Relaxed structures: Pnma MoO3(100) on R-3m NaInSe2(01-12)

2 cells of MoO3(100) on 1 of NaInSe2(01-12), with [001] along [2-1-10]; the film is strained by +2.0% and −1.4% in the plane and +0.6% along its normal. The learned potential PET-MAD placed the film on the substrate, for up to three pairs of terminations. DFT then relaxed up to 6 Å on each side of the interface, with the rest of the substrate held and the rest of the film rigid, and the same atoms of each slab alone.

The interface (7 In, 12 Mo, 7 Na, 36 O and 14 Se atoms), relaxed in r2SCAN+rVV10:
76
Lattice="3.9795 0 0 0 7.27 0 0 0 57.6" pbc="T T F"
Se 0.026 5.424 6.769
In 2.011 4.713 8.332
Na 0.008 0.602 8.377
Se 3.974 3.268 9.813
Se 1.995 6.663 10.177
Na 1.991 1.908 11.616
In 0.002 5.431 11.642
Se 1.99 4.356 13.211
Se 0 0.382 13.324
Na 0 2.913 14.902
In 1.99 6.548 14.902
Se 0 5.445 16.481
Se 1.99 1.471 16.594
In 0 0.367 18.172
Na 1.99 4.003 18.172
Se 1.99 6.534 19.751
Se 0 2.56 19.863
In 1.99 1.457 21.442
Na 0 5.092 21.442
Se 0 0.353 23.02
Se 1.99 3.65 23.133
In 0.004 2.535 24.748
Na 1.992 6.199 24.699
Se 1.997 1.382 26.304
Se 0.004 4.832 26.366
In 2.001 3.537 27.825
Na 3.947 0.314 29.372
Se 0.013 3.196 29.527
O 2.03 1.003 30.8
O 2.032 5.412 30.803
Mo 1.827 5.055 32.437
Mo 1.814 1.349 32.461
O 0.086 1.364 32.606
O 0.093 5.027 32.622
O 2.162 3.191 32.834
O 2.146 6.837 33.116
O 2.154 1.401 34.763
O 2.16 4.997 34.782
O 0.244 3.193 35.146
O 0.238 6.839 35.166
Mo 2.497 3.2 35.358
Mo 2.488 6.833 35.351
O 2.295 3.198 37.014
O 2.295 6.833 37.014
O 0.29 1.389 37.643
O 0.29 5.024 37.643
Mo 0.488 1.372 39.307
Mo 0.488 5.007 39.307
O 2.211 1.333 39.513
O 2.211 4.968 39.513
O 0.137 3.179 39.858
O 0.137 6.814 39.858
O 0.159 1.361 41.66
O 0.159 4.995 41.66
O 2.065 3.2 42.01
O 2.065 6.835 42.01
Mo 3.788 3.174 42.213
Mo 3.788 6.809 42.213
O 0.002 3.163 43.877
O 0.002 6.798 43.877
O 1.98 1.348 44.482
O 1.98 4.983 44.482
Mo 1.795 1.349 46.145
Mo 1.795 4.984 46.145
O 0.073 1.35 46.356
O 0.073 4.985 46.356
O 2.14 3.167 46.693
O 2.14 6.802 46.693
O 2.122 1.35 48.503
O 2.122 4.985 48.503
O 0.212 3.168 48.873
O 0.212 6.803 48.873
Mo 2.463 3.169 49.067
Mo 2.463 6.804 49.067
O 2.26 3.166 50.721
O 2.26 6.801 50.721

The strained slab of Pnma MoO3(100) alone (12 Mo and 36 O atoms), relaxed in r2SCAN+rVV10:
48
Lattice="3.9795 0 0 0 7.27 0 0 0 33.6" pbc="T T F"
O 2.02 1.363 6.886
O 2.019 4.998 6.886
Mo 1.822 1.363 8.54
Mo 1.822 4.998 8.54
O 0.093 1.363 8.739
O 0.093 4.998 8.739
O 2.163 3.181 9.095
O 2.163 6.816 9.095
O 2.172 1.359 10.899
O 2.172 4.994 10.899
O 0.261 3.178 11.247
O 0.261 6.813 11.247
Mo 2.517 3.177 11.448
Mo 2.517 6.812 11.448
O 2.32 3.176 13.108
O 2.32 6.811 13.108
O 0.316 1.367 13.737
O 0.316 5.002 13.737
Mo 0.514 1.35 15.401
Mo 0.514 4.986 15.401
O 2.236 1.311 15.607
O 2.236 4.946 15.607
O 0.163 3.158 15.952
O 0.163 6.793 15.952
O 0.185 1.339 17.754
O 0.185 4.974 17.754
O 2.091 3.178 18.104
O 2.091 6.813 18.104
Mo 3.814 3.152 18.308
Mo 3.814 6.787 18.308
O 0.028 3.142 19.971
O 0.028 6.777 19.971
O 2.006 1.327 20.576
O 2.006 4.962 20.576
Mo 1.821 1.328 22.239
Mo 1.821 4.963 22.239
O 0.099 1.329 22.45
O 0.099 4.964 22.45
O 2.166 3.146 22.787
O 2.166 6.781 22.787
O 2.148 1.328 24.597
O 2.148 4.963 24.597
O 0.238 3.147 24.967
O 0.238 6.782 24.967
Mo 2.489 3.147 25.161
Mo 2.489 6.782 25.161
O 2.285 3.145 26.815
O 2.285 6.78 26.815
